Relaxed surfaces of IrCuGa2 (Cmme)

Miller indices refer to the conventional cell with roughly a = 5.1 Å, b = 8.2 Å, c = 5.2 Å. A slab's termination, or an adsorbate's site, needn't be the most stable one. Unless it was free, the lattice is the bulk crystal's, which may come from another functional.

A (110) slab (4 Cu, 8 Ga and 4 Ir atoms), relaxed in RPBE:
16
Lattice="4.8943 0 0 0 5.3366 0 0 0 20.9158" pbc="T T F"
Ga 0.718 2.853 6.923
Ga 3.201 0.985 7.075
Cu 0.748 0.055 7.188
Ir 3.209 3.723 7.363
Ga 2.027 2.641 9.329
Cu 2.106 0.032 9.359
Ir 4.499 1.684 9.366
Ga 4.565 4.433 9.412
Ga 0.925 0.904 11.504
Ir 0.991 3.653 11.549
Ga 3.463 2.696 11.587
Cu 3.385 5.304 11.557
Ir 2.281 1.614 13.553
Cu 4.743 5.281 13.728
Ga 2.29 4.352 13.84
Ga 4.772 2.483 13.993

A (110) slab with O added as an adsorbate (8 Cu, 16 Ga, 8 Ir and 1 O atoms), relaxed in RPBE with the first 16 atoms held:
33
Lattice="4.8943 5.3366 0 -4.8943 5.3366 0 0 0 20.9158" pbc="T T F"
Ga 0.718 2.853 5.673
Ga 0.718 8.19 5.673
Ga -1.694 6.321 5.825
Ga 3.201 6.321 5.825
Cu -4.147 5.392 5.938
Cu 0.748 5.392 5.938
Ir -1.685 3.723 6.113
Ir 3.209 3.723 6.113
Ir -0.395 1.684 8.116
Ga 2.027 2.641 8.079
Cu -2.789 5.369 8.109
Cu 2.106 5.369 8.109
Ir -0.395 7.02 8.116
Ga 2.027 7.977 8.079
Ga -0.329 4.433 8.162
Ga -0.329 9.769 8.162
Ir 0.981 3.652 10.229
Ga -3.989 6.248 10.239
Ga 0.872 6.222 10.225
Cu 3.389 5.276 10.279
Ga -1.439 8.03 10.328
Ga -1.424 2.688 10.397
Cu -1.536 5.297 10.382
Ir 1.013 8.996 10.39
Ir 2.242 6.78 12.239
Ir -2.713 7.007 12.296
Cu 4.74 5.226 12.467
Ga 2.279 4.265 12.57
Cu -0.08 5.339 12.558
Ga -2.618 4.448 12.735
Ga -0.125 7.794 12.712
Ga -0.224 2.342 12.94
O -1.01 3.916 13.68

A (110) slab with CO added as an adsorbate (1 C, 8 Cu, 16 Ga, 8 Ir and 1 O atoms), relaxed in RPBE with the first 16 atoms held:
34
Lattice="4.8943 5.3366 0 -4.8943 5.3366 0 0 0 20.9158" pbc="T T F"
Ga 0.718 2.853 5.673
Ga 0.718 8.19 5.673
Ga -1.694 6.321 5.825
Ga 3.201 6.321 5.825
Cu -4.147 5.392 5.938
Cu 0.748 5.392 5.938
Ir -1.685 3.723 6.113
Ir 3.209 3.723 6.113
Ir -0.395 1.684 8.116
Ga 2.027 2.641 8.079
Cu -2.789 5.369 8.109
Cu 2.106 5.369 8.109
Ir -0.395 7.02 8.116
Ga 2.027 7.977 8.079
Ga -0.329 4.433 8.162
Ga -0.329 9.769 8.162
Ga 0.951 6.238 10.241
Ga -1.431 2.7 10.294
Ir 1.021 3.632 10.34
Cu 3.399 5.31 10.29
Cu -1.507 5.374 10.326
Ga -3.939 6.275 10.26
Ga -1.429 8.035 10.348
Ir 0.988 9.024 10.336
Ir 2.312 6.983 12.298
Cu 4.754 5.399 12.426
Ga -2.546 4.369 12.516
Cu -0.1 5.298 12.47
Ga 2.312 4.436 12.6
Ir -2.605 7.051 12.633
Ga -0.179 2.639 12.691
Ga -0.037 7.844 12.697
C -2.627 6.972 14.495
O -2.625 6.917 15.659
